Relaxed surfaces of Bi2Ni9Se2S6 (Pmmm)

Miller indices refer to the conventional cell with roughly a = 7.5 Å, b = 7.3 Å, c = 5.4 Å. A slab's termination, or an adsorbate's site, needn't be the most stable one. Unless it was free, the lattice is the bulk crystal's, which may come from another functional.

A (021) slab (12 Bi, 54 Ni, 36 S and 12 Se atoms), relaxed in RPBE:
114
Lattice="13.2303 0 0 0 15.2583 0 0 0 23.6828" pbc="T T F"
Bi 13.18 0 7.436
S 9.503 0 7.721
S 9.474 7.629 7.729
Bi 8.649 3.82 8.329
Bi 8.649 11.438 8.329
Ni 7.735 1.304 8.352
Ni 4.214 3.806 8.42
Ni 7.732 6.335 8.365
Ni 7.732 8.924 8.365
Ni 4.214 11.452 8.42
Ni 7.735 13.954 8.352
S 5.698 2.117 8.506
Se 2.264 2.338 8.53
Se 2.3 5.316 8.547
S 5.709 5.492 8.507
S 5.709 9.766 8.507
Se 2.3 9.942 8.547
Se 2.264 12.92 8.53
S 5.698 13.142 8.506
S 12.106 5.594 8.919
S 12.106 9.665 8.919
Ni 2.086 0 8.973
Ni 0.35 3.817 8.984
Ni 2.241 7.629 8.985
Ni 0.35 11.441 8.984
S 12.166 1.977 9.066
S 12.166 13.281 9.066
Ni 11.03 3.788 9.271
Ni 11.03 11.471 9.271
Ni 9.997 1.36 9.661
Ni 9.985 6.213 9.662
Ni 9.985 9.045 9.662
Ni 9.997 13.899 9.661
Ni 6.34 3.807 9.939
Ni 6.34 11.452 9.939
Bi 4.542 0 10.037
Bi 4.604 7.629 10.027
S 8.197 0 10.121
S 8.241 7.629 10.141
Ni 2.676 3.833 10.533
Ni 2.676 11.426 10.533
S 0.9 7.629 10.643
S 0.942 0 10.823
Ni 12.268 6.311 11.033
Ni 12.268 8.947 11.033
Ni 12.29 1.283 11.186
Ni 12.29 13.975 11.186
Ni 8.836 3.806 11.36
Ni 8.836 11.452 11.36
Ni 6.756 0 11.821
S 10.238 2.068 11.82
Se 6.786 2.409 11.844
Bi 0.177 3.815 11.841
Se 6.797 5.22 11.839
S 10.255 5.534 11.821
S 10.255 9.724 11.821
Se 6.797 10.038 11.839
Bi 0.177 11.444 11.841
Se 6.786 12.849 11.844
S 10.238 13.19 11.82
S 3.328 2.095 11.862
S 3.346 5.561 11.862
Ni 6.827 7.629 11.862
S 3.346 9.697 11.862
S 3.328 13.163 11.862
Ni 4.747 3.823 12.323
Ni 4.747 11.435 12.323
Ni 1.293 6.346 12.497
Ni 1.293 8.912 12.497
Ni 1.315 1.318 12.65
Ni 1.315 13.94 12.65
S 12.641 7.629 12.86
S 12.684 0 13.04
Ni 10.907 3.797 13.15
Ni 10.907 11.462 13.15
S 5.342 0 13.542
S 5.386 7.629 13.562
Bi 9.042 7.629 13.646
Bi 8.98 0 13.656
Ni 7.243 3.822 13.744
Ni 7.243 11.436 13.744
Ni 3.599 1.416 14.021
Ni 3.586 6.269 14.022
Ni 3.586 8.989 14.022
Ni 3.599 13.843 14.021
Ni 2.554 3.841 14.411
Ni 2.554 11.417 14.411
S 1.417 5.652 14.617
S 1.417 9.606 14.617
Ni 11.342 0 14.698
Ni 0.003 3.812 14.699
Ni 11.498 7.629 14.71
Ni 0.003 11.446 14.699
S 1.477 2.036 14.763
S 1.477 13.223 14.763
Se 11.284 2.313 15.135
Se 11.284 12.945 15.135
S 7.875 2.137 15.175
Se 11.319 5.291 15.153
S 7.886 5.512 15.176
S 7.886 9.746 15.176
Se 11.319 9.967 15.153
S 7.875 13.121 15.175
Ni 5.851 1.295 15.318
Ni 9.369 3.823 15.263
Ni 5.848 6.325 15.331
Ni 5.848 8.934 15.331
Ni 9.369 11.436 15.263
Ni 5.851 13.964 15.318
Bi 4.934 3.809 15.353
Bi 4.934 11.449 15.353
S 4.109 0 15.954
S 4.08 7.629 15.962
Bi 0.403 7.629 16.247

A (021) slab with H added as an adsorbate (12 Bi, 1 H, 54 Ni, 36 S and 12 Se atoms), relaxed in RPBE with the first 75 atoms held:
115
Lattice="13.2303 0 0 0 15.2583 0 0 0 23.6828" pbc="T T F"
Bi 13.18 0 6.186
S 9.503 0 6.471
S 9.474 7.629 6.479
Ni 7.735 1.304 7.102
Bi 8.649 3.82 7.079
Ni 7.732 6.335 7.115
Ni 7.732 8.924 7.115
Bi 8.649 11.438 7.079
Ni 7.735 13.954 7.102
Ni 4.214 3.806 7.17
Ni 4.214 11.452 7.17
S 5.698 2.117 7.256
Se 2.264 2.338 7.28
Se 2.3 5.316 7.297
S 5.709 5.492 7.257
S 5.709 9.766 7.257
Se 2.3 9.942 7.297
Se 2.264 12.92 7.28
S 5.698 13.142 7.256
Ni 2.086 0 7.723
Ni 0.35 3.817 7.734
S 12.106 5.594 7.669
Ni 2.241 7.629 7.735
S 12.106 9.665 7.669
Ni 0.35 11.441 7.734
S 12.166 1.977 7.816
S 12.166 13.281 7.816
Ni 11.03 3.788 8.021
Ni 11.03 11.471 8.021
Ni 9.997 1.36 8.411
Ni 9.985 6.213 8.412
Ni 9.985 9.045 8.412
Ni 9.997 13.899 8.411
Ni 6.34 3.807 8.689
Ni 6.34 11.452 8.689
Bi 4.542 0 8.787
Bi 4.604 7.629 8.777
S 8.197 0 8.871
S 8.241 7.629 8.891
Ni 2.676 3.833 9.283
Ni 2.676 11.426 9.283
S 0.9 7.629 9.393
S 0.942 0 9.573
Ni 12.268 6.311 9.783
Ni 12.268 8.947 9.783
Ni 12.29 1.283 9.936
Ni 12.29 13.975 9.936
Ni 8.836 3.806 10.11
Ni 8.836 11.452 10.11
Ni 6.756 0 10.571
S 3.328 2.095 10.612
S 10.238 2.068 10.57
Se 6.786 2.409 10.594
Bi 0.177 3.815 10.591
Se 6.797 5.22 10.589
S 10.255 5.534 10.571
S 3.346 5.561 10.612
Ni 6.827 7.629 10.612
S 3.346 9.697 10.612
S 10.255 9.724 10.571
Se 6.797 10.038 10.589
Bi 0.177 11.444 10.591
Se 6.786 12.849 10.594
S 3.328 13.163 10.612
S 10.238 13.19 10.57
Ni 4.747 3.823 11.073
Ni 4.747 11.435 11.073
Ni 1.293 6.346 11.247
Ni 1.293 8.912 11.247
Ni 1.315 1.318 11.4
Ni 1.315 13.94 11.4
S 12.641 7.629 11.61
S 12.684 0 11.79
Ni 10.907 3.797 11.9
Ni 10.907 11.462 11.9
S 5.379 7.629 12.303
Bi 8.942 0 12.399
Bi 9.03 7.628 12.407
Ni 7.217 3.829 12.507
Ni 7.217 11.43 12.506
S 5.131 0 12.594
Ni 3.658 1.7 12.756
Ni 3.575 6.281 12.777
Ni 3.575 8.979 12.777
Ni 3.658 13.559 12.756
Ni 2.522 3.91 13.309
Ni 2.522 11.349 13.309
Ni 11.32 -0.001 13.428
S 1.397 5.692 13.372
S 1.397 9.567 13.372
S 1.514 2.047 13.512
Ni 13.226 3.787 13.466
Ni 11.489 7.629 13.454
Ni 13.226 11.473 13.465
S 1.515 13.212 13.512
S 7.905 2.187 13.899
Se 11.281 2.307 13.884
Se 11.326 5.294 13.902
S 7.891 5.517 13.948
S 7.893 9.741 13.945
Se 11.326 9.965 13.902
Se 11.281 12.949 13.884
S 7.904 13.072 13.899
Ni 9.389 3.835 14.006
Ni 9.389 11.424 14.006
Ni 5.841 6.309 14.052
Ni 5.841 8.951 14.051
Ni 5.906 1.308 14.227
Bi 4.924 3.772 14.187
Bi 4.925 11.488 14.187
Ni 5.905 13.953 14.228
S 4.076 7.631 14.689
Bi 0.368 7.63 15.02
H 4.1 0.002 15.939
S 5.458 0.002 16

A (021) slab with H added as an adsorbate (12 Bi, 1 H, 54 Ni, 36 S and 12 Se atoms), relaxed in RPBE with the first 75 atoms held:
115
Lattice="13.2303 0 0 0 15.2583 0 0 0 23.6828" pbc="T T F"
Bi 13.18 0 6.186
S 9.503 0 6.471
S 9.474 7.629 6.479
Ni 7.735 1.304 7.102
Bi 8.649 3.82 7.079
Ni 7.732 6.335 7.115
Ni 7.732 8.924 7.115
Bi 8.649 11.438 7.079
Ni 7.735 13.954 7.102
Ni 4.214 3.806 7.17
Ni 4.214 11.452 7.17
S 5.698 2.117 7.256
Se 2.264 2.338 7.28
Se 2.3 5.316 7.297
S 5.709 5.492 7.257
S 5.709 9.766 7.257
Se 2.3 9.942 7.297
Se 2.264 12.92 7.28
S 5.698 13.142 7.256
Ni 2.086 0 7.723
Ni 0.35 3.817 7.734
S 12.106 5.594 7.669
Ni 2.241 7.629 7.735
S 12.106 9.665 7.669
Ni 0.35 11.441 7.734
S 12.166 1.977 7.816
S 12.166 13.281 7.816
Ni 11.03 3.788 8.021
Ni 11.03 11.471 8.021
Ni 9.997 1.36 8.411
Ni 9.985 6.213 8.412
Ni 9.985 9.045 8.412
Ni 9.997 13.899 8.411
Ni 6.34 3.807 8.689
Ni 6.34 11.452 8.689
Bi 4.542 0 8.787
Bi 4.604 7.629 8.777
S 8.197 0 8.871
S 8.241 7.629 8.891
Ni 2.676 3.833 9.283
Ni 2.676 11.426 9.283
S 0.9 7.629 9.393
S 0.942 0 9.573
Ni 12.268 6.311 9.783
Ni 12.268 8.947 9.783
Ni 12.29 1.283 9.936
Ni 12.29 13.975 9.936
Ni 8.836 3.806 10.11
Ni 8.836 11.452 10.11
Ni 6.756 0 10.571
S 3.328 2.095 10.612
S 10.238 2.068 10.57
Se 6.786 2.409 10.594
Bi 0.177 3.815 10.591
Se 6.797 5.22 10.589
S 10.255 5.534 10.571
S 3.346 5.561 10.612
Ni 6.827 7.629 10.612
S 3.346 9.697 10.612
S 10.255 9.724 10.571
Se 6.797 10.038 10.589
Bi 0.177 11.444 10.591
Se 6.786 12.849 10.594
S 3.328 13.163 10.612
S 10.238 13.19 10.57
Ni 4.747 3.823 11.073
Ni 4.747 11.435 11.073
Ni 1.293 6.346 11.247
Ni 1.293 8.912 11.247
Ni 1.315 1.318 11.4
Ni 1.315 13.94 11.4
S 12.641 7.629 11.61
S 12.684 0 11.79
Ni 10.907 3.797 11.9
Ni 10.907 11.462 11.9
S 5.337 0 12.285
S 5.382 7.629 12.316
Bi 8.965 0 12.401
Bi 9.044 7.629 12.392
Ni 7.255 3.835 12.47
Ni 7.255 11.423 12.47
Ni 3.642 1.45 12.779
Ni 3.586 6.265 12.772
Ni 3.586 8.994 12.772
Ni 3.642 13.809 12.779
Ni 2.552 3.851 13.192
Ni 2.552 11.408 13.192
Ni 11.331 0 13.443
Ni 13.224 3.822 13.449
S 1.413 5.656 13.367
S 1.413 9.603 13.367
Ni 13.224 11.436 13.449
S 1.466 2.049 13.505
Ni 11.497 7.629 13.461
S 1.466 13.21 13.505
S 7.844 2.173 13.884
Se 11.273 2.313 13.888
Se 11.318 5.294 13.909
S 7.885 5.525 13.915
S 7.885 9.733 13.915
Se 11.318 9.964 13.909
Se 11.273 12.945 13.888
S 7.844 13.086 13.884
Ni 9.368 3.836 14.025
Ni 9.368 11.422 14.025
Bi 4.955 3.806 14.092
Ni 5.842 6.33 14.094
Ni 5.842 8.928 14.094
Bi 4.955 11.452 14.092
Ni 5.83 1.231 14.215
Ni 5.83 14.028 14.215
S 3.942 0 14.642
S 4.073 7.629 14.718
H 6.531 0 15.012
Bi 0.406 7.629 15.001

A (021) slab (12 Bi, 54 Ni, 36 S and 12 Se atoms), relaxed in RPBE with the first 75 atoms held:
114
Lattice="13.2303 0 0 0 15.2583 0 0 0 23.6828" pbc="T T F"
Bi 13.18 0 6.186
S 9.503 0 6.471
S 9.474 7.629 6.479
Ni 7.735 1.304 7.102
Bi 8.649 3.82 7.079
Ni 7.732 6.335 7.115
Ni 7.732 8.924 7.115
Bi 8.649 11.438 7.079
Ni 7.735 13.954 7.102
Ni 4.214 3.806 7.17
Ni 4.214 11.452 7.17
S 5.698 2.117 7.256
Se 2.264 2.338 7.28
Se 2.3 5.316 7.297
S 5.709 5.492 7.257
S 5.709 9.766 7.257
Se 2.3 9.942 7.297
Se 2.264 12.92 7.28
S 5.698 13.142 7.256
Ni 2.086 0 7.723
Ni 0.35 3.817 7.734
S 12.106 5.594 7.669
Ni 2.241 7.629 7.735
S 12.106 9.665 7.669
Ni 0.35 11.441 7.734
S 12.166 1.977 7.816
S 12.166 13.281 7.816
Ni 11.03 3.788 8.021
Ni 11.03 11.471 8.021
Ni 9.997 1.36 8.411
Ni 9.985 6.213 8.412
Ni 9.985 9.045 8.412
Ni 9.997 13.899 8.411
Ni 6.34 3.807 8.689
Ni 6.34 11.452 8.689
Bi 4.542 0 8.787
Bi 4.604 7.629 8.777
S 8.197 0 8.871
S 8.241 7.629 8.891
Ni 2.676 3.833 9.283
Ni 2.676 11.426 9.283
S 0.9 7.629 9.393
S 0.942 0 9.573
Ni 12.268 6.311 9.783
Ni 12.268 8.947 9.783
Ni 12.29 1.283 9.936
Ni 12.29 13.975 9.936
Ni 8.836 3.806 10.11
Ni 8.836 11.452 10.11
Ni 6.756 0 10.571
S 3.328 2.095 10.612
S 10.238 2.068 10.57
Se 6.786 2.409 10.594
Bi 0.177 3.815 10.591
Se 6.797 5.22 10.589
S 10.255 5.534 10.571
S 3.346 5.561 10.612
Ni 6.827 7.629 10.612
S 3.346 9.697 10.612
S 10.255 9.724 10.571
Se 6.797 10.038 10.589
Bi 0.177 11.444 10.591
Se 6.786 12.849 10.594
S 3.328 13.163 10.612
S 10.238 13.19 10.57
Ni 4.747 3.823 11.073
Ni 4.747 11.435 11.073
Ni 1.293 6.346 11.247
Ni 1.293 8.912 11.247
Ni 1.315 1.318 11.4
Ni 1.315 13.94 11.4
S 12.641 7.629 11.61
S 12.684 0 11.79
Ni 10.907 3.797 11.9
Ni 10.907 11.462 11.9
S 5.377 7.629 12.297
Bi 8.952 0 12.391
Bi 9.034 7.628 12.404
S 5.156 0 12.544
Ni 7.199 3.833 12.516
Ni 7.2 11.426 12.515
Ni 3.682 1.71 12.753
Ni 3.573 6.285 12.772
Ni 3.572 8.974 12.772
Ni 3.682 13.549 12.752
Ni 2.533 3.91 13.298
Ni 2.533 11.349 13.299
Ni 11.323 -0.001 13.43
S 1.4 5.69 13.373
S 1.4 9.569 13.372
S 1.529 2.048 13.507
Ni 0.004 3.786 13.459
Ni 11.493 7.629 13.456
Ni 0.003 11.474 13.458
S 1.53 13.212 13.507
S 7.914 2.188 13.885
Se 11.286 2.309 13.883
Se 11.333 5.294 13.903
S 7.895 5.522 13.943
S 7.897 9.737 13.94
Se 11.333 9.965 13.903
Se 11.287 12.948 13.883
S 7.912 13.071 13.886
Ni 9.387 3.841 14.002
Ni 5.845 6.308 14.043
Ni 5.846 8.952 14.042
Ni 9.387 11.419 14.002
Ni 5.899 1.324 14.237
Bi 4.912 3.786 14.237
Bi 4.913 11.474 14.237
Ni 5.898 13.936 14.239
S 4.081 7.631 14.686
Bi 0.372 7.63 15.02
S 5.332 0.002 15.8
